Relaxed structures: Fd-3m TiW(100) [bcc (100)] on P3221 SiO2(01-11)

5 cells of TiW(100) on 3 of SiO2(01-11), with [031] along [10-1-1]; the film is strained by +3.1% and −3.5% in the plane and +0.5% along its normal. The learned potential PET-MAD placed the film on the substrate, for up to three pairs of terminations. DFT then relaxed up to 6 Å on each side of the interface, with the rest of the substrate held and the rest of the film rigid, and the same atoms of each slab alone.

The strained slab of Fd-3m TiW(100) [bcc (100)] alone (40 Ti and 40 W atoms), relaxed in r2SCAN+rVV10:
80
Lattice="7.311 6.8404 0 -7.311 6.8404 0 0 0 25.6" pbc="T T F"
Ti 2.124 4.446 7.268
Ti -2.261 5.812 7.268
Ti -6.647 7.181 7.268
Ti 3.587 8.55 7.268
Ti -0.798 9.917 7.268
W -0.798 3.076 7.527
W 5.053 5.811 7.527
W 0.666 7.179 7.527
W -3.721 8.546 7.527
W 2.128 11.283 7.527
W 1.393 2.393 8.835
W -2.994 3.762 8.836
Ti -0.069 5.129 8.802
Ti -4.455 6.497 8.802
W 2.855 6.498 8.835
W -1.532 7.866 8.835
Ti 5.78 7.865 8.801
Ti 1.394 9.233 8.802
Ti -2.993 10.601 8.8
W -0.069 11.97 8.835
Ti -0.802 3.078 10.393
W 2.123 4.446 10.413
W -2.264 5.814 10.414
Ti 5.047 5.814 10.392
W -6.65 7.182 10.414
Ti 0.661 7.182 10.393
W 3.585 8.55 10.414
Ti -3.726 8.551 10.393
W -0.802 9.918 10.414
Ti 2.123 11.287 10.393
Ti 1.391 2.393 12.024
Ti -2.996 3.761 12.024
W -0.071 5.13 12.035
W -4.457 6.498 12.035
Ti 2.853 6.498 12.024
Ti -1.534 7.866 12.024
W 5.778 7.866 12.035
W 1.391 9.234 12.035
W -2.995 10.602 12.035
Ti -0.071 11.97 12.023
W -0.801 3.078 13.59
Ti 2.12 4.446 13.593
Ti -2.266 5.814 13.593
W 5.048 5.814 13.59
Ti -6.653 7.182 13.593
W 0.661 7.182 13.59
W -3.726 8.55 13.59
Ti 3.583 8.55 13.593
Ti -0.804 9.918 13.593
W 2.123 11.286 13.59
W 1.39 2.392 15.168
W -2.996 3.76 15.168
Ti -0.072 5.128 15.207
Ti -4.459 6.496 15.207
W 2.852 6.497 15.168
W -1.534 7.865 15.168
Ti 5.776 7.864 15.207
Ti 1.39 9.232 15.207
Ti -2.997 10.601 15.207
W -0.072 11.969 15.168
Ti -0.805 3.074 16.793
W 2.123 4.443 16.783
W -2.264 5.811 16.783
Ti 5.044 5.811 16.793
W -6.65 7.179 16.783
Ti 0.658 7.179 16.793
Ti -3.729 8.547 16.793
W 3.585 8.548 16.783
W -0.802 9.916 16.783
Ti 2.12 11.283 16.793
W -0.063 5.125 18.13
W -4.449 6.493 18.13
W 5.786 7.861 18.13
W 1.399 9.229 18.13
W -2.987 10.597 18.13
Ti 1.385 2.399 18.385
Ti -3.002 3.767 18.385
Ti 2.847 6.503 18.385
Ti -1.539 7.871 18.385
Ti -0.077 11.976 18.385
